Relaxed structures from a DFT study of the reaction BH2* + H* → BH* + H2(g) (elimination from an adsorbed fragment; the group's H leaves with the other site's H) at two neighbouring rebonded atoms at a step's foot (Si-BH2 and Si-H) on otherwise H-covered Si(001)-2×1 with rebonded SB steps

They can include metastable forms and reference structures, such as a clean host or a free molecule. Learned potentials proposed many of the starting structures, and made any amorphous part.

A slab (BH91Si204), relaxed in r2SCAN+rVV10 with the first 128 atoms held:
296
Lattice="15.3748 0 0 0 30.7495 0 0 0 22.5" pbc="T T F"
H 1.922 0.789 6
H 5.766 0.789 6
H 9.609 0.789 6
H 13.453 0.789 6
H 1.922 3.055 6
H 5.766 3.055 6
H 9.609 3.055 6
H 13.453 3.055 6
H 1.922 4.633 6
H 5.766 4.633 6
H 9.609 4.633 6
H 13.453 4.633 6
H 1.922 6.899 6
H 5.766 6.899 6
H 9.609 6.899 6
H 13.453 6.899 6
H 1.922 8.476 6
H 5.766 8.476 6
H 9.609 8.476 6
H 13.453 8.476 6
H 1.922 10.742 6
H 5.766 10.742 6
H 9.609 10.742 6
H 13.453 10.742 6
H 1.922 12.32 6
H 5.766 12.32 6
H 9.609 12.32 6
H 13.453 12.32 6
H 1.922 14.586 6
H 5.766 14.586 6
H 9.609 14.586 6
H 13.453 14.586 6
H 1.922 16.164 6
H 5.766 16.164 6
H 9.609 16.164 6
H 13.453 16.164 6
H 1.922 18.43 6
H 5.766 18.43 6
H 9.609 18.43 6
H 13.453 18.43 6
H 1.922 20.007 6
H 5.766 20.007 6
H 9.609 20.007 6
H 13.453 20.007 6
H 1.922 22.273 6
H 5.766 22.273 6
H 9.609 22.273 6
H 13.453 22.273 6
H 1.922 23.851 6
H 5.766 23.851 6
H 9.609 23.851 6
H 13.453 23.851 6
H 1.922 26.117 6
H 5.766 26.117 6
H 9.609 26.117 6
H 13.453 26.117 6
H 1.922 27.695 6
H 5.766 27.695 6
H 9.609 27.695 6
H 13.453 27.695 6
H 1.922 29.961 6
H 5.766 29.961 6
H 9.609 29.961 6
H 13.453 29.961 6
Si 1.922 1.922 6.968
Si 5.766 1.922 6.968
Si 9.609 1.922 6.968
Si 13.453 1.922 6.968
Si 1.922 5.766 6.968
Si 5.766 5.766 6.968
Si 9.609 5.766 6.968
Si 13.453 5.766 6.968
Si 1.922 9.609 6.968
Si 5.766 9.609 6.968
Si 9.609 9.609 6.968
Si 13.453 9.609 6.968
Si 1.922 13.453 6.968
Si 5.766 13.453 6.968
Si 9.609 13.453 6.968
Si 13.453 13.453 6.968
Si 1.922 17.297 6.968
Si 5.766 17.297 6.968
Si 9.609 17.297 6.968
Si 13.453 17.297 6.968
Si 1.922 21.14 6.968
Si 5.766 21.14 6.968
Si 9.609 21.14 6.968
Si 13.453 21.14 6.968
Si 1.922 24.984 6.968
Si 5.766 24.984 6.968
Si 9.609 24.984 6.968
Si 13.453 24.984 6.968
Si 1.922 28.828 6.968
Si 5.766 28.828 6.968
Si 9.609 28.828 6.968
Si 13.453 28.828 6.968
Si 0 1.922 8.327
Si 3.844 1.922 8.327
Si 7.687 1.922 8.327
Si 11.531 1.922 8.327
Si 0 5.766 8.327
Si 3.844 5.766 8.327
Si 7.687 5.766 8.327
Si 11.531 5.766 8.327
Si 0 9.609 8.327
Si 3.844 9.609 8.327
Si 7.687 9.609 8.327
Si 11.531 9.609 8.327
Si 0 13.453 8.327
Si 3.844 13.453 8.327
Si 7.687 13.453 8.327
Si 11.531 13.453 8.327
Si 0 17.297 8.327
Si 3.844 17.297 8.327
Si 7.687 17.297 8.327
Si 11.531 17.297 8.327
Si 0 21.14 8.327
Si 3.844 21.14 8.327
Si 7.687 21.14 8.327
Si 11.531 21.14 8.327
Si 0 24.984 8.327
Si 3.844 24.984 8.327
Si 7.687 24.984 8.327
Si 11.531 24.984 8.327
Si 0 28.828 8.327
Si 3.844 28.828 8.327
Si 7.687 28.828 8.327
Si 11.531 28.828 8.327
Si 0 3.843 9.629
Si 3.842 3.842 9.629
Si 7.687 3.841 9.629
Si 11.532 3.842 9.629
Si 3.88 11.529 9.632
Si 7.671 11.523 9.627
Si 11.514 11.53 9.646
Si 15.347 11.528 9.617
Si 3.864 26.911 9.615
Si 7.669 26.911 9.615
Si 11.553 26.911 9.614
Si 15.358 26.911 9.615
Si 3.871 15.382 9.673
Si 7.661 15.38 9.676
Si 11.546 15.379 9.678
Si 15.348 15.381 9.67
Si 3.878 19.222 9.709
Si 7.657 19.222 9.709
Si 11.573 19.224 9.704
Si 15.348 19.221 9.708
Si 3.87 23.058 9.668
Si 7.664 23.058 9.667
Si 11.561 23.059 9.665
Si 15.354 23.058 9.667
Si 3.824 7.703 9.769
Si 7.684 7.707 9.782
Si 11.555 7.702 9.765
Si 15.371 7.716 9.794
Si -0.001 30.719 9.793
Si 3.846 30.719 9.793
Si 7.685 30.719 9.794
Si 11.534 30.72 9.793
Si 1.921 3.841 10.944
Si 5.764 3.829 10.941
Si 9.61 3.824 10.94
Si 13.453 3.842 10.944
Si 1.921 11.498 10.863
Si 9.572 11.49 10.949
Si 9.614 23.07 10.944
Si 1.924 26.941 10.869
Si 9.612 26.946 10.865
Si 5.796 11.578 10.997
Si 13.436 11.586 10.964
Si 1.922 15.381 10.955
Si 9.599 15.378 10.978
Si 1.926 19.22 11.007
Si 9.62 19.239 10.991
Si 1.925 23.058 10.953
Si 5.766 26.861 10.956
Si 13.456 26.862 10.956
Si 5.765 15.427 11.087
Si 13.45 15.436 11.075
Si 5.767 23.018 11.07
Si 13.458 23.018 11.068
Si 5.732 7.728 11.192
Si 9.643 7.693 11.174
Si 1.917 7.753 11.231
Si 13.452 7.775 11.243
Si 5.766 19.23 11.17
Si 13.461 19.232 11.167
Si 1.922 30.679 11.233
Si 5.765 30.658 11.243
Si 9.61 30.678 11.231
Si 13.455 30.661 11.242
Si 1.914 13.39 12.162
Si 9.563 13.406 12.245
Si 1.925 25.045 12.161
Si 9.613 25.053 12.158
Si 13.443 13.481 12.346
Si 1.929 17.271 12.305
Si 9.622 17.305 12.296
Si 1.928 21.171 12.304
Si 9.618 21.189 12.296
Si 5.769 24.974 12.339
Si 13.458 24.974 12.336
Si 1.921 2.008 12.428
Si 5.765 1.997 12.428
Si 9.609 2.001 12.431
Si 13.454 2.002 12.425
Si 1.92 5.675 12.428
Si 5.758 5.668 12.416
Si 9.615 5.655 12.415
Si 13.452 5.681 12.426
Si 5.767 13.481 12.385
Si 9.651 9.707 12.496
Si 1.908 9.847 12.517
Si 5.7 9.774 12.495
Si 13.465 17.292 12.548
Si 1.924 28.59 12.524
Si 9.612 28.595 12.52
Si 13.443 9.876 12.561
Si 5.771 17.294 12.559
Si 5.771 21.179 12.555
Si 13.462 21.178 12.55
Si 5.765 28.562 12.556
Si 13.457 28.563 12.557
Si 3.844 2.633 13.642
Si 7.685 2.639 13.64
Si 11.534 2.631 13.642
Si 15.373 2.637 13.641
Si 3.843 5.043 13.64
Si 11.533 5.041 13.64
Si 15.372 5.048 13.642
Si 7.686 5.052 13.629
Si 0.054 13.135 13.569
Si 3.767 13.121 13.573
Si 11.461 13.175 13.591
Si 0.066 25.307 13.567
Si 3.785 25.307 13.567
Si 7.754 25.33 13.563
Si 11.474 25.32 13.562
Si 7.685 10.039 13.709
Si 0.015 10.635 13.734
Si 3.811 10.607 13.726
Si 11.494 10.65 13.701
Si 7.704 13.457 13.74
Si 0.026 27.806 13.736
Si 3.822 27.806 13.736
Si 7.714 27.818 13.731
Si 11.51 27.813 13.732
Si 0.121 17.188 13.802
Si 3.733 17.183 13.808
Si 11.434 17.234 13.794
Si 7.819 17.349 13.797
Si 0.121 21.262 13.803
Si 3.733 21.261 13.805
Si 7.813 21.328 13.794
Si 11.426 21.291 13.794
B 8.172 11.725 14.581
Si 0.707 15.072 14.899
Si 3.127 15.064 14.903
Si 10.844 15.154 14.922
Si 0.715 23.375 14.901
Si 3.135 23.374 14.902
Si 8.408 23.418 14.899
Si 10.828 23.398 14.9
H -0.001 2.111 15.039
H 3.842 2.107 15.039
H 7.686 2.12 15.04
H 11.535 2.104 15.039
H -0.001 5.574 15.039
H 3.849 5.573 15.036
H 7.689 5.583 15.025
H 11.523 5.57 15.036
Si 8.433 15.358 14.951
Si 0.718 19.225 14.98
Si 3.132 19.223 14.982
Si 8.421 19.337 14.984
Si 10.833 19.271 14.98
H 0.038 10.142 15.143
H 3.808 10.104 15.132
H 0.041 28.298 15.145
H 3.806 28.298 15.145
H 7.73 28.309 15.14
H 11.493 28.304 15.142
H 9.006 11.712 15.442
H 0.221 15.074 16.312
H 3.609 15.065 16.317
H 11.36 15.16 16.324
H 0.23 23.373 16.314
H 3.62 23.374 16.315
H 7.917 23.399 16.31
H 11.318 23.391 16.311
H 7.948 15.324 16.363
H 0.223 19.224 16.39
H 3.624 19.224 16.392
H 7.913 19.297 16.388
H 11.337 19.264 16.387

A slab (BH91Si204), relaxed in r2SCAN+rVV10 with the first 128 atoms held:
296
Lattice="15.3748 0 0 0 30.7495 0 0 0 22.5" pbc="T T F"
H 1.922 0.789 6
H 5.766 0.789 6
H 9.609 0.789 6
H 13.453 0.789 6
H 1.922 3.055 6
H 5.766 3.055 6
H 9.609 3.055 6
H 13.453 3.055 6
H 1.922 4.633 6
H 5.766 4.633 6
H 9.609 4.633 6
H 13.453 4.633 6
H 1.922 6.899 6
H 5.766 6.899 6
H 9.609 6.899 6
H 13.453 6.899 6
H 1.922 8.476 6
H 5.766 8.476 6
H 9.609 8.476 6
H 13.453 8.476 6
H 1.922 10.742 6
H 5.766 10.742 6
H 9.609 10.742 6
H 13.453 10.742 6
H 1.922 12.32 6
H 5.766 12.32 6
H 9.609 12.32 6
H 13.453 12.32 6
H 1.922 14.586 6
H 5.766 14.586 6
H 9.609 14.586 6
H 13.453 14.586 6
H 1.922 16.164 6
H 5.766 16.164 6
H 9.609 16.164 6
H 13.453 16.164 6
H 1.922 18.43 6
H 5.766 18.43 6
H 9.609 18.43 6
H 13.453 18.43 6
H 1.922 20.007 6
H 5.766 20.007 6
H 9.609 20.007 6
H 13.453 20.007 6
H 1.922 22.273 6
H 5.766 22.273 6
H 9.609 22.273 6
H 13.453 22.273 6
H 1.922 23.851 6
H 5.766 23.851 6
H 9.609 23.851 6
H 13.453 23.851 6
H 1.922 26.117 6
H 5.766 26.117 6
H 9.609 26.117 6
H 13.453 26.117 6
H 1.922 27.695 6
H 5.766 27.695 6
H 9.609 27.695 6
H 13.453 27.695 6
H 1.922 29.961 6
H 5.766 29.961 6
H 9.609 29.961 6
H 13.453 29.961 6
Si 1.922 1.922 6.968
Si 5.766 1.922 6.968
Si 9.609 1.922 6.968
Si 13.453 1.922 6.968
Si 1.922 5.766 6.968
Si 5.766 5.766 6.968
Si 9.609 5.766 6.968
Si 13.453 5.766 6.968
Si 1.922 9.609 6.968
Si 5.766 9.609 6.968
Si 9.609 9.609 6.968
Si 13.453 9.609 6.968
Si 1.922 13.453 6.968
Si 5.766 13.453 6.968
Si 9.609 13.453 6.968
Si 13.453 13.453 6.968
Si 1.922 17.297 6.968
Si 5.766 17.297 6.968
Si 9.609 17.297 6.968
Si 13.453 17.297 6.968
Si 1.922 21.14 6.968
Si 5.766 21.14 6.968
Si 9.609 21.14 6.968
Si 13.453 21.14 6.968
Si 1.922 24.984 6.968
Si 5.766 24.984 6.968
Si 9.609 24.984 6.968
Si 13.453 24.984 6.968
Si 1.922 28.828 6.968
Si 5.766 28.828 6.968
Si 9.609 28.828 6.968
Si 13.453 28.828 6.968
Si 0 1.922 8.327
Si 3.844 1.922 8.327
Si 7.687 1.922 8.327
Si 11.531 1.922 8.327
Si 0 5.766 8.327
Si 3.844 5.766 8.327
Si 7.687 5.766 8.327
Si 11.531 5.766 8.327
Si 0 9.609 8.327
Si 3.844 9.609 8.327
Si 7.687 9.609 8.327
Si 11.531 9.609 8.327
Si 0 13.453 8.327
Si 3.844 13.453 8.327
Si 7.687 13.453 8.327
Si 11.531 13.453 8.327
Si 0 17.297 8.327
Si 3.844 17.297 8.327
Si 7.687 17.297 8.327
Si 11.531 17.297 8.327
Si 0 21.14 8.327
Si 3.844 21.14 8.327
Si 7.687 21.14 8.327
Si 11.531 21.14 8.327
Si 0 24.984 8.327
Si 3.844 24.984 8.327
Si 7.687 24.984 8.327
Si 11.531 24.984 8.327
Si 0 28.828 8.327
Si 3.844 28.828 8.327
Si 7.687 28.828 8.327
Si 11.531 28.828 8.327
Si 0.001 3.844 9.63
Si 3.843 3.844 9.629
Si 7.688 3.843 9.63
Si 11.531 3.843 9.63
Si 3.879 11.518 9.638
Si 7.656 11.533 9.61
Si 11.563 11.533 9.61
Si 15.339 11.518 9.638
Si 3.863 26.911 9.615
Si 7.668 26.911 9.615
Si 11.551 26.911 9.615
Si 15.355 26.911 9.615
Si 3.867 15.381 9.669
Si 7.657 15.384 9.664
Si 11.561 15.383 9.664
Si 15.352 15.381 9.669
Si 3.876 19.219 9.71
Si 7.654 19.22 9.71
Si 11.565 19.22 9.71
Si 15.342 19.219 9.71
Si 3.868 23.057 9.668
Si 7.662 23.057 9.668
Si 11.556 23.057 9.668
Si 15.35 23.057 9.668
Si 3.854 7.726 9.809
Si 7.665 7.702 9.766
Si 11.554 7.702 9.766
Si 15.365 7.726 9.809
Si 3.846 30.719 9.794
Si 7.685 30.719 9.794
Si 11.533 30.719 9.794
Si 15.373 30.719 9.794
Si 9.61 11.576 10.83
Si 1.922 3.845 10.945
Si 5.765 3.843 10.944
Si 9.609 3.838 10.944
Si 13.453 3.843 10.944
Si 1.922 11.491 10.876
Si 9.609 15.419 10.934
Si 1.922 26.94 10.869
Si 9.609 26.943 10.868
Si 5.793 11.556 11.007
Si 13.426 11.556 11.007
Si 1.922 15.375 10.959
Si 1.922 19.217 11.006
Si 9.609 19.233 11.003
Si 1.922 23.056 10.953
Si 9.609 23.063 10.951
Si 5.765 26.858 10.957
Si 13.453 26.858 10.957
Si 9.609 7.688 11.124
Si 5.764 15.428 11.073
Si 13.455 15.428 11.073
Si 5.765 23.011 11.072
Si 13.453 23.011 11.072
Si 1.922 7.763 11.242
Si 5.765 19.221 11.173
Si 13.454 19.221 11.173
Si 1.922 30.68 11.234
Si 5.765 30.66 11.245
Si 9.609 30.679 11.234
Si 13.453 30.66 11.245
Si 5.787 7.785 11.272
Si 13.432 7.785 11.272
Si 9.609 13.449 12.146
Si 1.922 13.386 12.171
Si 1.922 25.044 12.161
Si 9.609 25.048 12.161
Si 9.609 9.781 12.258
Si 5.765 13.475 12.347
Si 13.454 13.475 12.347
Si 1.922 17.268 12.304
Si 9.609 17.29 12.303
Si 1.922 21.168 12.303
Si 9.609 21.178 12.304
Si 5.766 24.968 12.338
Si 13.453 24.968 12.338
Si 1.922 2.011 12.429
Si 5.766 2.004 12.427
Si 9.609 2.007 12.43
Si 13.453 2.004 12.427
Si 1.922 5.679 12.429
Si 5.768 5.681 12.427
Si 9.609 5.675 12.424
Si 13.451 5.681 12.427
Si 1.922 9.851 12.54
Si 1.922 28.589 12.525
Si 9.609 28.59 12.525
Si 5.763 17.275 12.555
Si 13.455 17.275 12.555
Si 5.765 21.167 12.555
Si 13.453 21.167 12.555
Si 5.765 28.559 12.559
Si 13.453 28.559 12.559
Si 5.872 9.872 12.663
Si 13.346 9.872 12.663
Si 3.845 2.639 13.642
Si 7.687 2.639 13.642
Si 11.531 2.639 13.642
Si 15.373 2.639 13.642
Si 3.845 5.05 13.642
Si 15.373 5.05 13.642
Si 7.687 5.051 13.641
Si 11.531 5.05 13.641
Si 0.059 13.132 13.579
Si 3.785 13.132 13.579
Si 7.764 13.18 13.556
Si 11.455 13.18 13.556
Si 0.063 25.304 13.567
Si 3.781 25.304 13.567
Si 7.75 25.307 13.567
Si 11.469 25.307 13.567
Si 0.024 27.803 13.736
Si 3.82 27.803 13.736
Si 7.711 27.805 13.736
Si 11.508 27.805 13.736
Si 3.846 10.629 13.764
Si 15.373 10.63 13.764
Si 7.892 10.72 13.803
Si 11.326 10.72 13.803
Si 0.116 17.182 13.805
Si 3.728 17.182 13.805
Si 7.802 17.198 13.801
Si 11.417 17.198 13.801
Si 0.116 21.258 13.804
Si 3.728 21.258 13.804
Si 7.802 21.266 13.803
Si 11.416 21.265 13.803
B 9.61 9.86 14.356
H 9.61 8.7 14.662
Si 0.711 15.07 14.904
Si 3.133 15.07 14.904
Si 8.402 15.097 14.903
Si 10.817 15.097 14.903
Si 0.712 23.371 14.9
Si 3.132 23.371 14.9
Si 8.399 23.377 14.901
Si 10.819 23.377 14.901
H -0.001 2.113 15.039
H 3.845 2.112 15.039
H 7.687 2.113 15.04
H 11.531 2.113 15.039
H 3.845 5.576 15.04
H 7.694 5.579 15.038
H 11.524 5.578 15.038
H 15.373 5.576 15.04
Si 0.715 19.221 14.98
Si 3.129 19.22 14.98
Si 8.402 19.232 14.98
Si 10.817 19.232 14.98
H 0.039 28.294 15.146
H 3.804 28.295 15.145
H 7.726 28.296 15.145
H 11.492 28.296 15.145
H 0.064 10.162 15.18
H 3.779 10.162 15.18
H 0.227 15.075 16.318
H 3.617 15.075 16.318
H 7.905 15.085 16.311
H 11.314 15.086 16.311
H 0.227 23.37 16.313
H 3.617 23.37 16.313
H 7.914 23.375 16.314
H 11.305 23.375 16.314
H 0.221 19.221 16.39
H 3.623 19.22 16.39
H 7.907 19.229 16.39
H 11.311 19.229 16.39
